Relaxed surfaces of PdMg6In3 (P4/mmm)

Miller indices refer to the conventional cell with roughly a = 4.4 Å, c = 21.1 Å. A slab's termination, or an adsorbate's site, needn't be the most stable one. Unless it was free, the lattice is the bulk crystal's, which may come from another functional.

A (001) slab (6 In, 12 Mg and 2 Pd atoms), relaxed in r2SCAN+rVV10 with the first 8 atoms held:
20
Lattice="4.4905 0 0 0 4.4905 0 0 0 32.811" pbc="T T F"
In 0 0 12.45
In 2.245 2.245 12.481
Mg 2.245 0 14.65
Mg 0 2.245 14.65
In 0 0 16.817
Mg 2.245 2.245 16.866
Mg 2.245 0 19.046
Mg 0 2.245 19.046
Mg 2.245 0 7.136
Mg 0 2.245 7.136
Pd 0 0 8.617
Pd 2.245 2.245 8.585
Mg 2.245 0 10.209
Mg 0 2.245 10.209
Mg 2.245 2.245 21.245
In 0 0 21.275
Mg 2.245 0 23.47
Mg 0 2.245 23.47
In 0 0 25.707
In 2.245 2.245 25.736

A (115) slab (30 In, 60 Mg and 10 Pd atoms), relaxed in r2SCAN+rVV10 with the first 20 atoms held:
100
Lattice="6.3505 0 0 3.1753 26.0539 0 0 0 25.0432" pbc="T T F"
Mg 4.763 22.443 12.205
Mg 7.938 22.443 12.205
In 3.175 25.144 12.279
In 6.351 25.169 12.298
Mg 1.588 1.802 12.361
Mg 4.763 1.802 12.361
In 3.175 4.488 12.423
Mg 6.351 4.526 12.452
Mg 1.588 7.222 12.522
Mg 4.763 7.222 12.522
Pd 3.175 20.249 12.522
Pd 6.351 20.249 12.522
Mg 3.175 9.918 12.591
In 6.351 9.957 12.621
Mg 1.588 12.643 12.683
Mg 4.763 12.643 12.683
In 6.351 15.329 12.745
In 3.175 15.354 12.764
Mg 4.763 18.055 12.838
Mg 7.938 18.055 12.838
Mg 1.581 0.221 6.971
Mg 4.772 0.222 6.975
In 3.179 2.996 7.137
In 6.355 2.974 7.097
Mg 1.584 5.646 7.282
Mg 4.771 5.646 7.281
In 3.177 8.357 7.419
Mg 6.352 8.373 7.378
Mg 1.607 11.115 7.456
Mg 4.745 11.115 7.459
Mg 3.175 13.863 7.499
In 6.349 13.909 7.577
Mg 4.769 16.678 7.571
Mg 7.931 16.677 7.571
In 3.176 19.377 7.566
In 6.35 19.365 7.585
Mg 4.765 22.09 7.691
Mg 7.937 22.089 7.692
Pd 3.176 24.277 7.755
Pd 6.351 24.301 7.772
In 3.177 0.996 9.646
In 6.352 1.034 9.696
Mg 1.587 3.708 9.814
Mg 4.767 3.709 9.813
Mg 4.764 24.384 9.811
Mg 7.939 24.384 9.811
In 6.351 6.447 9.907
Mg 3.176 6.455 9.93
Mg 1.584 9.177 10.005
Mg 4.768 9.177 10.006
Pd 3.176 22.163 9.973
Pd 6.351 22.15 9.966
In 3.175 11.945 10.087
Mg 6.351 11.898 10.068
Mg 4.763 14.654 10.153
Mg 7.937 14.653 10.154
In 3.174 17.345 10.19
In 6.35 17.35 10.2
Mg 4.761 19.996 10.298
Mg 7.941 19.996 10.298
Mg 4.76 20.502 14.746
Mg 7.94 20.502 14.745
In 6.351 23.148 14.843
In 3.176 23.153 14.853
Mg 4.764 25.845 14.889
Mg 7.938 25.844 14.89
Mg 3.175 2.547 14.975
In 6.351 2.5 14.957
Mg 1.591 5.268 15.038
Mg 4.758 5.268 15.037
In 3.175 7.997 15.137
Mg 6.35 7.989 15.113
Pd 3.174 18.336 15.07
Pd 6.35 18.348 15.077
Mg 1.588 10.736 15.229
Mg 4.759 10.736 15.23
Mg 4.762 16.114 15.232
Mg 7.937 16.114 15.232
In 3.173 13.41 15.347
In 6.349 13.448 15.397
Pd 3.175 16.221 17.288
Pd 6.35 16.197 17.272
Mg 4.764 18.409 17.351
Mg 7.936 18.408 17.353
In 3.177 0.536 17.466
Mg 6.35 0.582 17.544
In 3.175 21.122 17.478
In 6.351 21.133 17.458
Mg 4.77 23.821 17.472
Mg 7.932 23.82 17.472
Mg 1.569 3.329 17.588
Mg 4.78 3.33 17.585
In 6.349 6.087 17.625
Mg 3.174 6.071 17.666
Mg 1.591 8.798 17.762
Mg 4.755 8.798 17.763
In 6.347 11.448 17.907
In 3.171 11.47 17.946
Mg 4.754 14.222 18.069
Mg 7.945 14.223 18.072

A (100) slab (18 In, 36 Mg and 6 Pd atoms), relaxed in r2SCAN+rVV10 with the first 20 atoms held:
60
Lattice="4.4905 0 0 0 20.6578 0 0 0 25.5663" pbc="T T F"
Pd 0 0 11.661
Mg 2.245 1.547 11.661
In 0 3.733 11.661
Mg 2.245 5.933 11.661
In 0 8.101 11.661
Mg 2.245 10.329 11.661
In 0 12.557 11.661
Mg 2.245 14.725 11.661
In 0 16.924 11.661
Mg 2.245 19.111 11.661
Pd 2.245 0 13.906
Mg 0 1.547 13.906
In 2.245 3.765 13.906
Mg 0 5.933 13.906
Mg 2.245 8.149 13.906
Mg 0 10.329 13.906
Mg 2.245 12.509 13.906
Mg 0 14.725 13.906
In 2.245 16.893 13.906
Mg 0 19.111 13.906
In 0 3.686 7.009
In 0 16.972 7.009
Mg 2.245 1.544 7.122
Mg 2.245 5.884 7.069
Mg 2.245 10.329 7.128
Mg 2.245 14.774 7.069
Mg 2.245 19.114 7.122
In 0 8.106 7.255
In 0 12.552 7.255
Pd 0 0 7.394
Pd 2.245 0 9.416
Mg 0 1.586 9.443
In 2.245 3.764 9.354
Mg 0 5.86 9.375
Mg 2.245 8.123 9.403
Mg 0 10.329 9.428
Mg 2.245 12.534 9.403
Mg 0 14.798 9.375
In 2.245 16.894 9.354
Mg 0 19.072 9.443
Mg 2.245 1.571 16.127
Mg 2.245 19.087 16.127
Pd 0 0 16.151
In 0 3.693 16.189
Mg 2.245 5.843 16.185
In 0 8.061 16.17
Mg 2.245 10.329 16.154
In 0 12.596 16.17
Mg 2.245 14.815 16.185
In 0 16.965 16.189
Pd 2.245 0 18.191
Mg 2.245 8.093 18.341
Mg 0 10.329 18.349
Mg 2.245 12.564 18.341
Mg 0 1.537 18.454
Mg 0 5.735 18.451
Mg 0 14.923 18.451
Mg 0 19.121 18.454
In 2.245 3.659 18.558
In 2.245 16.999 18.558

A (104) slab (24 In, 48 Mg and 8 Pd atoms), relaxed in r2SCAN+rVV10 with the first 32 atoms held:
80
Lattice="4.4905 0 0 0 27.3748 0 0 0 28.23" pbc="T T F"
Pd 0 12.643 11.574
Mg 2.245 26.33 11.574
Mg 2.245 23.212 11.838
Mg 2.245 20.066 12.078
Mg 0 10.002 12.253
In 2.245 16.957 12.349
In 0 6.879 12.512
Mg 2.245 13.81 12.588
Mg 0 3.746 12.764
In 0 0.637 13.036
Pd 2.245 11.169 13.268
Mg 0 24.857 13.268
In 0 21.702 13.5
Mg 0 18.593 13.772
Mg 2.245 8.529 13.947
In 0 15.46 14.023
In 2.245 5.382 14.186
Mg 0 12.336 14.283
Mg 2.245 2.272 14.458
Mg 2.245 26.502 14.698
Pd 0 9.696 14.962
Mg 2.245 23.383 14.962
Mg 2.245 20.265 15.226
Mg 2.245 17.12 15.467
Mg 0 7.056 15.642
In 2.245 14.01 15.738
In 0 3.932 15.901
Mg 2.245 10.863 15.977
Mg 0 0.799 16.152
In 0 25.065 16.424
Pd 2.245 8.223 16.657
Mg 0 21.91 16.657
In 2.245 11.2 7.313
Mg 2.245 14.299 7.279
Mg 2.245 8.175 7.638
Mg 2.245 5.036 7.94
Mg 2.245 1.892 8.222
Pd 0 15.428 8.41
Mg 2.245 26.135 8.479
Mg 2.245 22.985 8.748
Mg 0 12.861 8.864
In 0 9.809 8.98
Mg 2.245 16.816 9.013
In 2.245 19.989 8.958
Mg 0 6.74 9.338
In 0 3.595 9.558
Mg 0 0.427 9.868
Pd 2.245 14.12 9.945
In 0 24.633 10.028
In 0 18.395 10.349
Mg 0 21.518 10.404
Mg 2.245 11.459 10.545
In 2.245 8.374 10.802
Mg 0 15.307 10.964
Mg 2.245 5.244 11.076
Mg 2.245 2.086 11.331
In 0 18.754 16.887
Mg 0 15.616 17.132
Mg 2.245 5.557 17.272
In 0 12.471 17.43
Mg 0 9.41 17.691
In 2.245 2.426 17.83
Mg 2.245 26.684 17.882
Mg 2.245 23.555 18.161
Pd 0 6.737 18.276
Mg 2.245 20.417 18.413
Mg 2.245 17.284 18.675
Mg 2.245 14.147 18.881
Mg 0 4.055 19.202
In 0 0.884 19.297
In 2.245 11.096 19.322
Mg 2.245 8.025 19.356
Mg 0 25.201 19.551
In 0 22.087 19.697
Pd 2.245 5.469 19.838
Mg 0 18.962 20.035
In 0 15.79 20.207
Mg 0 12.744 20.588
Mg 0 6.588 20.946
In 0 9.672 20.918

A (201) slab (30 In, 60 Mg and 10 Pd atoms), relaxed in r2SCAN+rVV10 with the first 38 atoms held:
100
Lattice="4.4905 0 0 0 41.5589 0 0 0 25.4953" pbc="T T F"
In 0 3.226 10.681
In 2.245 24.037 10.684
Mg 2.245 5.413 10.918
Mg 0 26.193 10.918
In 0 7.568 11.153
Mg 2.245 28.396 11.158
Mg 2.245 9.783 11.393
Mg 0 30.563 11.393
In 0 11.999 11.634
Mg 2.245 32.73 11.629
Mg 2.245 14.153 11.868
Mg 0 34.933 11.868
In 0 16.34 12.106
In 2.245 37.089 12.103
Mg 2.245 18.514 12.342
Mg 0 39.294 12.342
Pd 0 20.052 12.51
Pd 2.245 40.831 12.51
Mg 0 0.81 12.677
Mg 2.245 21.589 12.677
In 2.245 3.015 12.916
In 0 23.763 12.913
Mg 0 5.171 13.151
Mg 2.245 25.95 13.151
Mg 2.245 7.374 13.39
In 0 28.105 13.385
Mg 0 9.541 13.626
Mg 2.245 30.32 13.626
Mg 2.245 11.708 13.861
In 0 32.535 13.866
Mg 0 13.911 14.101
Mg 2.245 34.69 14.101
In 2.245 16.066 14.335
In 0 36.877 14.338
Mg 0 18.271 14.574
Mg 2.245 39.051 14.574
Pd 2.245 19.809 14.742
Pd 0 40.589 14.742
In 0 12.587 7.415
Mg 2.245 14.698 7.386
In 0 16.896 7.518
Mg 0 35.499 7.533
In 2.245 37.597 7.598
Mg 2.245 19.046 7.809
Mg 0 39.771 7.838
Mg 0 1.293 8.194
Mg 2.245 22.095 8.191
Pd 0 20.543 8.259
Pd 2.245 41.298 8.257
In 2.245 3.45 8.359
In 0 24.222 8.382
Mg 0 5.538 8.668
Mg 2.245 26.402 8.657
Mg 2.245 7.806 8.974
In 0 28.596 9.015
Mg 0 10.026 9.103
Mg 2.245 30.804 9.082
Mg 2.245 12.205 9.386
In 0 33.033 9.374
Mg 2.245 35.151 9.62
Mg 0 14.538 9.683
In 2.245 16.619 9.807
In 0 37.41 9.868
Mg 0 18.73 10.129
Mg 2.245 39.514 10.133
Pd 2.245 20.283 10.278
Pd 0 41.061 10.282
Mg 2.245 1.073 10.48
Mg 0 21.857 10.491
Mg 2.245 0.594 14.884
Mg 0 21.389 14.894
In 0 2.696 15.201
In 2.245 23.547 15.245
Mg 2.245 4.841 15.412
Mg 0 25.601 15.407
Mg 2.245 27.828 15.544
In 0 7.017 15.617
Mg 2.245 9.244 15.767
Mg 0 30.082 15.85
In 0 11.594 16.086
Mg 2.245 32.242 16.19
Mg 0 34.567 16.343
Mg 2.245 13.846 16.458
In 2.245 36.638 16.632
In 0 15.95 16.685
Mg 2.245 18.036 16.84
Pd 0 19.601 16.786
Mg 0 38.804 16.841
Pd 2.245 40.393 16.788
Mg 0 0.303 17.205
Mg 2.245 21.086 17.201
In 2.245 2.414 17.513
In 0 23.202 17.534
Mg 0 4.525 17.652
Mg 2.245 25.46 17.706
In 0 27.578 17.69
Mg 2.245 6.858 17.785
Mg 0 9.054 17.941
Mg 2.245 29.591 17.992
Mg 2.245 11.224 18.075

A (117) slab (30 In, 60 Mg and 10 Pd atoms), relaxed in r2SCAN+rVV10 with the first 32 atoms held:
100
Lattice="6.3505 0 0 3.1753 30.3444 0 0 0 25.1935" pbc="T T F"
Mg 6.351 1.538 10.951
In 3.175 1.571 10.987
In 3.175 18.931 11.008
In 6.351 18.952 11.031
Mg 1.588 4.21 11.493
Mg 4.763 4.21 11.493
Mg 4.763 21.591 11.539
Mg 7.938 21.591 11.539
In 3.175 6.849 12.001
In 6.351 6.87 12.024
In 6.351 24.23 12.045
Mg 3.175 24.263 12.081
Mg 1.588 9.522 12.545
Mg 4.763 9.522 12.545
Pd 3.175 11.738 12.597
Pd 6.351 11.738 12.597
Mg 1.588 13.953 12.649
Mg 4.763 13.953 12.649
Mg 4.763 26.91 12.597
Mg 7.938 26.91 12.597
In 3.175 29.59 13.148
Mg 6.351 29.557 13.113
In 3.175 16.626 13.193
In 6.351 16.605 13.17
Mg 1.588 1.884 13.655
Mg 4.763 1.884 13.655
Mg 4.763 19.265 13.7
Mg 7.938 19.265 13.7
In 3.175 4.544 14.185
In 6.351 4.523 14.163
In 3.175 21.904 14.207
Mg 6.351 21.937 14.243
Mg 1.589 9.967 7.451
Mg 4.763 9.967 7.451
In 3.176 12.491 7.736
In 6.352 12.491 7.719
In 6.351 29.118 7.83
Mg 3.176 28.896 7.857
Mg 1.582 15.022 8.017
Mg 4.769 15.022 8.016
Mg 4.764 18.97 8.1
Mg 7.939 18.971 8.102
Mg 1.585 1.296 8.241
Mg 4.767 1.296 8.242
Mg 3.176 3.917 8.741
In 6.353 3.922 8.846
Pd 3.176 17.01 8.811
Pd 6.351 17.017 8.826
In 3.176 21.508 8.807
In 6.352 21.46 8.778
Mg 1.586 6.566 9.217
Mg 4.766 6.566 9.216
Mg 4.774 24.015 9.349
Mg 7.928 24.015 9.349
Mg 6.351 26.694 9.682
In 6.352 9.155 9.849
In 3.176 9.153 9.855
In 3.176 26.593 9.883
Pd 3.175 14.068 10.236
Pd 6.35 14.073 10.25
Mg 1.587 11.847 10.376
Mg 4.764 11.847 10.376
Mg 4.758 29.254 10.488
Mg 7.943 29.255 10.488
Mg 4.756 16.232 10.713
Mg 7.945 16.232 10.713
Mg 1.594 7.244 14.481
Mg 4.756 7.243 14.48
Mg 4.767 24.565 14.706
Mg 7.934 24.565 14.706
Mg 1.587 11.628 14.818
Mg 4.764 11.628 14.818
Pd 6.351 9.402 14.944
Pd 3.175 9.407 14.958
In 3.174 14.322 15.339
In 6.35 14.32 15.345
In 6.35 27.227 15.311
Mg 3.175 27.125 15.512
Mg 4.752 29.804 15.845
Mg 7.948 29.804 15.844
Mg 4.764 16.909 15.976
Mg 7.935 16.909 15.978
In 6.348 19.553 16.347
In 3.175 1.967 16.387
In 6.35 2.015 16.416
Pd 3.175 6.465 16.382
Pd 6.35 6.458 16.367
Mg 3.175 19.558 16.452
Mg 4.765 22.18 16.953
Mg 7.934 22.18 16.951
Mg 1.587 4.505 17.094
Mg 4.762 4.504 17.092
Mg 1.581 8.453 17.177
Mg 4.768 8.453 17.177
Mg 6.35 24.924 17.336
In 3.175 24.702 17.364
In 3.175 10.984 17.457
In 6.349 10.984 17.475
Mg 1.588 13.509 17.743
Mg 4.762 13.508 17.742

A (117) slab (30 In, 60 Mg and 10 Pd atoms), relaxed in r2SCAN+rVV10 with the first 40 atoms held:
100
Lattice="6.3505 0 0 3.1753 30.3444 0 0 0 24.6845" pbc="T T F"
Mg 1.588 1.884 10.442
Mg 4.763 1.884 10.442
Mg 4.763 19.265 10.487
Mg 7.938 19.265 10.487
In 6.351 4.523 10.95
In 3.175 4.544 10.972
In 3.175 21.904 10.994
Mg 6.351 21.937 11.03
Mg 1.588 7.196 11.493
Mg 4.763 7.196 11.493
Pd 3.175 9.412 11.545
Pd 6.351 9.412 11.545
Mg 4.763 24.584 11.545
Mg 7.938 24.584 11.545
Mg 1.588 11.628 11.597
Mg 4.763 11.628 11.597
In 3.175 14.279 12.118
In 6.351 14.3 12.141
Mg 3.175 27.231 12.061
In 6.351 27.264 12.097
Mg 4.763 16.94 12.649
Mg 7.938 16.94 12.649
Mg 4.763 29.902 12.604
Mg 7.938 29.902 12.604
In 3.175 2.197 13.111
In 6.351 2.218 13.134
Mg 3.175 19.611 13.191
In 6.351 19.578 13.156
Mg 1.588 4.87 13.655
Mg 4.763 4.87 13.655
Pd 3.175 7.086 13.707
Pd 6.351 7.086 13.707
Mg 4.763 22.258 13.707
Mg 7.938 22.258 13.707
Mg 1.588 9.302 13.759
Mg 4.763 9.302 13.759
Mg 6.351 24.905 14.223
In 3.175 11.975 14.303
In 6.351 11.953 14.28
In 3.175 24.938 14.258
Mg 4.756 16.415 7.02
Mg 7.946 16.414 7.019
Mg 1.585 12.276 7.23
Mg 4.765 12.276 7.231
Mg 4.746 29.405 7.325
Mg 7.955 29.405 7.323
Pd 3.176 14.382 7.63
Pd 6.351 14.398 7.636
Mg 6.35 1.661 7.684
In 3.176 19.018 7.663
In 6.352 19.031 7.692
In 3.175 1.671 7.806
Mg 1.599 4.307 8.234
Mg 4.752 4.308 8.234
Mg 4.762 21.575 8.264
Mg 7.94 21.575 8.264
In 3.175 6.885 8.702
In 6.351 6.881 8.698
Mg 3.176 24.208 8.794
In 6.352 24.158 8.857
Mg 1.591 9.506 9.245
Mg 4.759 9.507 9.245
Pd 3.175 11.705 9.335
Pd 6.351 11.698 9.343
Mg 4.785 26.854 9.304
Mg 7.918 26.854 9.302
Mg 1.586 13.971 9.648
Mg 4.765 13.97 9.648
In 6.351 16.626 9.804
In 3.176 16.669 9.856
Mg 6.351 29.511 9.942
In 3.176 29.538 9.966
Mg 4.771 27.615 14.723
Mg 7.929 27.615 14.724
Mg 1.583 14.602 14.774
Mg 4.768 14.603 14.774
In 3.175 17.281 15.348
In 3.174 30.231 15.439
In 6.348 30.25 15.474
Mg 6.35 17.208 15.601
Pd 3.175 4.703 15.693
Pd 6.35 4.689 15.687
Mg 4.79 19.934 15.889
Mg 7.911 19.933 15.889
Mg 1.596 2.564 15.981
Mg 4.753 2.564 15.984
Mg 1.588 6.874 15.995
Mg 4.763 6.874 15.996
Mg 3.175 22.59 16.429
In 6.351 22.607 16.391
In 6.351 9.482 16.522
In 3.176 9.51 16.555
Mg 4.769 25.229 16.941
Mg 7.931 25.23 16.941
Mg 1.591 12.093 16.991
Mg 4.761 12.093 16.99
In 6.352 14.654 17.392
Mg 3.176 14.898 17.421
In 3.175 27.836 17.411
In 6.348 27.84 17.407

A (201) slab (30 In, 60 Mg and 10 Pd atoms), relaxed in r2SCAN+rVV10 with the first 38 atoms held:
100
Lattice="4.4905 0 0 0 41.5589 0 0 0 25.2664" pbc="T T F"
Mg 2.245 5.413 10.684
Mg 0 26.193 10.684
In 0 7.568 10.918
Mg 2.245 28.396 10.924
Mg 2.245 9.783 11.159
Mg 0 30.563 11.159
In 0 11.999 11.4
Mg 2.245 32.73 11.395
Mg 2.245 14.153 11.634
Mg 0 34.933 11.634
In 0 16.34 11.872
In 2.245 37.089 11.869
Mg 2.245 18.514 12.108
Mg 0 39.294 12.108
Pd 0 20.052 12.275
Pd 2.245 40.831 12.275
Mg 0 0.81 12.442
Mg 2.245 21.589 12.442
In 2.245 3.015 12.682
In 0 23.763 12.679
Mg 0 5.171 12.916
Mg 2.245 25.95 12.916
Mg 2.245 7.374 13.156
In 0 28.105 13.151
Mg 0 9.541 13.391
Mg 2.245 30.32 13.391
Mg 2.245 11.708 13.627
In 0 32.535 13.632
Mg 0 13.911 13.866
Mg 2.245 34.69 13.866
In 2.245 16.066 14.101
In 0 36.877 14.104
Mg 0 18.271 14.34
Mg 2.245 39.051 14.34
Pd 2.245 19.809 14.507
Pd 0 40.589 14.507
Mg 2.245 0.567 14.675
Mg 0 21.347 14.675
Mg 2.245 14.86 7.244
In 0 16.911 7.328
Mg 0 35.508 7.289
In 2.245 37.591 7.364
Mg 2.245 19.017 7.598
Mg 0 39.762 7.61
Mg 0 1.284 7.945
Pd 0 20.532 8.037
Mg 2.245 22.092 7.956
Pd 2.245 41.295 8.023
In 2.245 3.454 8.106
In 0 24.27 8.09
Mg 0 5.555 8.423
Mg 2.245 26.478 8.382
Mg 2.245 7.829 8.719
In 0 28.603 8.771
Mg 2.245 30.797 8.838
Mg 0 9.996 8.97
Mg 2.245 12.202 9.038
In 0 33.032 9.136
Mg 0 14.425 9.36
Mg 2.245 35.147 9.38
In 0 37.398 9.639
In 2.245 16.634 9.655
Mg 0 18.746 9.913
Mg 2.245 39.513 9.899
Pd 2.245 20.29 10.044
Pd 0 41.066 10.044
Mg 2.245 1.075 10.245
Mg 0 21.883 10.25
In 0 3.224 10.405
In 2.245 24.104 10.404
In 0 2.681 14.969
In 2.245 23.521 15.001
Mg 2.245 4.833 15.181
Mg 0 25.585 15.189
In 0 7.013 15.387
Mg 2.245 27.805 15.39
Mg 2.245 9.232 15.539
Mg 0 29.976 15.527
In 0 11.586 15.86
Mg 2.245 32.259 15.859
Mg 2.245 13.829 16.214
Mg 0 34.554 16.292
In 2.245 36.649 16.379
In 0 15.954 16.471
Mg 2.245 18.04 16.625
Pd 0 19.573 16.566
Mg 0 38.791 16.61
Pd 2.245 40.362 16.567
Mg 0 0.285 16.977
Mg 2.245 21.08 16.979
In 2.245 2.407 17.284
In 0 23.171 17.317
Mg 0 4.519 17.427
Mg 2.245 25.383 17.511
In 0 27.566 17.535
Mg 2.245 6.848 17.574
Mg 0 9.037 17.721
Mg 2.245 11.199 17.837
Mg 2.245 29.74 17.833
In 0 31.897 17.844

A (101) slab (18 In, 36 Mg and 6 Pd atoms), relaxed in r2SCAN+rVV10 with the first 22 atoms held:
60
Lattice="4.4905 0 0 0 21.1402 0 0 0 27.37" pbc="T T F"
Mg 2.245 3.89 11.424
In 2.245 15.077 11.558
In 0 6.008 11.884
Mg 0 17.244 12.029
Mg 2.245 8.185 12.358
Pd 2.245 18.756 12.358
Mg 0 20.267 12.686
In 0 10.363 12.831
In 2.245 1.294 13.157
Mg 2.245 12.481 13.291
Mg 0 3.413 13.618
In 0 14.63 13.759
Mg 2.245 5.578 14.089
Mg 2.245 16.767 14.223
Mg 0 7.709 14.552
Pd 0 18.279 14.552
Mg 2.245 19.79 14.88
Mg 2.245 9.839 15.015
In 0 0.787 15.345
Mg 0 12.004 15.485
Mg 2.245 2.936 15.812
In 2.245 14.123 15.946
In 2.245 16.186 7.196
Mg 0 18.227 7.649
In 0 7.049 7.762
Mg 2.245 9.156 7.994
Pd 2.245 19.645 8.22
Mg 0 0.097 8.26
In 0 11.23 8.506
In 2.245 2.18 8.639
Mg 2.245 13.409 8.62
Mg 0 4.231 8.991
In 0 15.517 9.212
Mg 2.245 6.48 9.703
Mg 2.245 17.686 9.913
Pd 0 19.265 10.199
Mg 0 8.708 10.28
Mg 2.245 20.787 10.543
Mg 2.245 10.847 10.627
In 0 1.766 10.906
Mg 0 13.04 11.024
In 0 5.01 16.369
Mg 0 16.266 16.38
Mg 2.245 7.194 16.748
Pd 2.245 17.828 16.742
Mg 0 19.348 17.041
In 0 9.413 17.104
In 2.245 0.283 17.484
Mg 2.245 11.691 17.718
Mg 0 2.387 18.065
In 0 13.785 18.336
Mg 2.245 4.583 18.629
Mg 2.245 15.84 18.647
Pd 0 17.372 18.717
Mg 0 6.851 18.901
Mg 2.245 8.997 19.291
Mg 2.245 18.858 19.306
Mg 0 11.106 19.721
In 0 20.88 19.835
Mg 2.245 1.733 20.128

A (113) slab (24 In, 48 Mg and 8 Pd atoms), relaxed in r2SCAN+rVV10 with the first 32 atoms held:
80
Lattice="6.3505 0 0 3.1753 22.7483 0 0 0 25.3653" pbc="T T F"
Mg 3.175 4.741 10.582
In 6.351 4.697 10.562
Mg 4.763 16.69 10.848
Mg 7.938 16.69 10.848
Mg 1.588 2.064 11.096
Mg 4.763 2.064 11.096
In 3.175 14.039 11.374
In 6.351 14.011 11.361
In 6.351 22.15 11.617
In 3.175 22.178 11.63
Mg 1.588 11.377 11.894
Mg 4.763 11.377 11.894
Mg 4.763 19.499 12.143
Mg 7.938 19.499 12.143
Mg 3.175 8.7 12.408
In 6.351 8.744 12.428
Mg 1.588 6.056 12.937
Mg 4.763 6.056 12.937
Pd 3.175 17.43 12.937
Pd 6.351 17.43 12.937
In 3.175 3.367 13.446
Mg 6.351 3.411 13.466
Mg 4.763 15.36 13.731
Mg 7.938 15.36 13.731
Mg 1.588 0.734 13.98
Mg 4.763 0.734 13.98
In 3.175 12.681 14.244
In 6.351 12.71 14.257
In 3.175 20.82 14.5
In 6.351 20.848 14.513
Mg 1.588 10.047 14.778
Mg 4.763 10.047 14.778
Mg 1.596 8.564 7.233
Mg 4.753 8.565 7.234
Pd 3.174 20.492 7.513
Pd 6.351 20.494 7.526
In 3.176 5.947 7.743
Mg 6.35 5.932 7.712
Mg 4.769 18.295 7.815
Mg 7.932 18.294 7.815
Mg 1.586 3.251 8.195
Mg 4.76 3.251 8.194
In 6.348 0.52 8.293
In 3.176 15.597 8.347
In 6.351 15.595 8.322
In 3.173 0.551 8.39
Mg 7.947 12.95 8.913
Mg 4.754 12.95 8.914
In 3.174 10.239 9.349
Mg 6.35 10.162 9.418
Mg 4.752 20.853 9.476
Mg 7.948 20.852 9.476
Pd 3.175 18.673 10.012
Pd 6.351 18.703 10.031
Mg 1.575 7.4 10.097
Mg 4.774 7.4 10.096
Mg 4.772 18.191 14.996
Mg 7.931 18.192 14.996
In 3.177 7.403 15.266
Mg 6.352 7.382 15.251
Mg 1.576 4.709 15.925
Mg 4.776 4.711 15.923
Pd 6.351 16.038 15.852
Pd 3.176 16.088 15.869
In 6.353 1.986 16.299
Mg 3.176 2.09 16.415
Mg 4.754 14.021 16.678
Mg 7.95 14.02 16.674
Mg 4.764 22.15 16.924
Mg 7.938 22.15 16.925
In 3.178 11.413 17.226
In 6.353 11.397 17.182
In 3.175 19.605 17.473
In 6.35 19.612 17.527
Mg 1.596 8.818 17.658
Mg 4.759 8.817 17.658
Mg 4.777 17.036 17.777
Mg 7.925 17.034 17.777
In 6.354 6.265 18.081
Mg 3.176 6.162 18.159

A (001) slab (6 In, 12 Mg and 2 Pd atoms), relaxed in r2SCAN+rVV10 with the first 8 atoms held:
20
Lattice="4.4905 0 0 0 4.4905 0 0 0 32.8304" pbc="T T F"
Pd 0 0 13.103
Pd 2.245 2.245 13.103
Mg 2.245 0 14.65
Mg 0 2.245 14.65
In 0 0 16.837
In 2.245 2.245 16.868
Mg 2.245 0 19.036
Mg 0 2.245 19.036
Mg 2.245 0 7.18
Mg 0 2.245 7.18
In 0 0 9.359
In 2.245 2.245 9.365
Mg 2.245 0 11.56
Mg 0 2.245 11.56
In 0 0 21.227
Mg 2.245 2.245 21.248
Mg 2.245 0 23.451
Mg 0 2.245 23.451
In 0 0 25.601
Mg 2.245 2.245 25.714

A (203) slab (30 In, 60 Mg and 10 Pd atoms), relaxed in r2SCAN+rVV10 with the first 52 atoms held:
100
Lattice="4.4905 0 0 0 43.4565 0 0 0 28.0099" pbc="T T F"
In 0 14.699 11.439
In 2.245 36.397 11.43
Mg 0 7.732 11.529
Mg 2.245 29.46 11.529
In 0 0.765 11.619
In 2.245 22.523 11.629
Mg 2.245 16.778 12.117
Mg 0 38.506 12.117
Mg 2.245 9.804 12.205
In 0 31.579 12.22
Mg 2.245 2.857 12.301
Mg 0 24.585 12.301
Pd 0 18.248 12.597
Pd 2.245 39.976 12.597
Mg 0 11.911 12.892
Mg 2.245 33.639 12.892
In 0 4.917 12.973
Mg 2.245 26.692 12.988
Mg 2.245 19.719 13.076
Mg 0 41.447 13.076
In 2.245 13.973 13.564
In 0 35.731 13.574
Mg 2.245 7.036 13.664
Mg 0 28.764 13.664
In 2.245 0.099 13.764
In 0 21.798 13.754
Mg 0 16.082 14.252
Mg 2.245 30.837 14.34
Mg 2.245 37.81 14.252
Mg 0 2.161 14.436
In 0 9.155 14.355
Mg 2.245 23.889 14.436
Pd 2.245 17.552 14.731
Pd 0 39.28 14.731
Mg 2.245 11.215 15.027
Mg 0 32.943 15.027
Mg 2.245 4.267 15.123
In 0 25.95 15.108
Mg 0 19.022 15.211
Mg 2.245 40.751 15.211
In 0 13.306 15.709
In 2.245 35.005 15.699
Mg 0 6.34 15.799
Mg 2.245 28.068 15.799
In 2.245 21.131 15.898
In 0 42.83 15.889
Mg 2.245 15.386 16.386
Mg 0 37.114 16.386
Mg 2.245 8.412 16.474
In 0 30.187 16.489
Mg 2.245 1.465 16.571
Mg 0 23.193 16.571
In 0 16.133 7.208
Mg 2.245 30.938 7.421
Mg 2.245 18.138 7.879
In 0 32.944 8.116
Mg 0 13.311 8.613
Pd 0 19.556 8.587
Mg 2.245 35.136 8.57
Mg 2.245 28.079 8.725
Mg 2.245 21.104 8.766
In 2.245 15.255 9.151
In 0 37.243 9.161
In 0 23.106 9.328
Mg 0 30.123 9.436
Mg 2.245 8.502 9.476
Mg 2.245 39.224 9.925
Mg 0 17.409 10.046
Mg 2.245 25.141 9.976
In 0 10.534 10.08
Mg 2.245 32.281 10.168
Pd 2.245 18.959 10.499
Pd 0 40.607 10.63
Mg 2.245 12.571 10.681
In 0 27.292 10.746
Mg 0 34.452 10.765
Mg 2.245 5.673 10.858
Mg 2.245 42.184 10.919
Mg 0 20.438 11.008
Pd 2.245 38.659 16.703
Pd 0 16.86 16.873
Mg 2.245 32.324 17.116
In 0 3.463 17.204
Mg 0 10.664 17.24
Mg 2.245 18.369 17.325
Mg 2.245 25.3 17.364
Mg 0 40.1 17.408
In 2.245 12.585 17.99
In 0 20.383 17.988
Mg 0 27.312 17.997
In 2.245 42.159 18.178
Mg 2.245 29.577 18.419
Mg 0 0.695 18.617
Mg 0 14.67 18.555
Mg 2.245 22.444 18.724
Pd 2.245 16.253 18.817
In 0 24.434 19.362
Mg 0 17.648 19.53
In 2.245 19.669 20.256
Mg 0 21.684 20.727
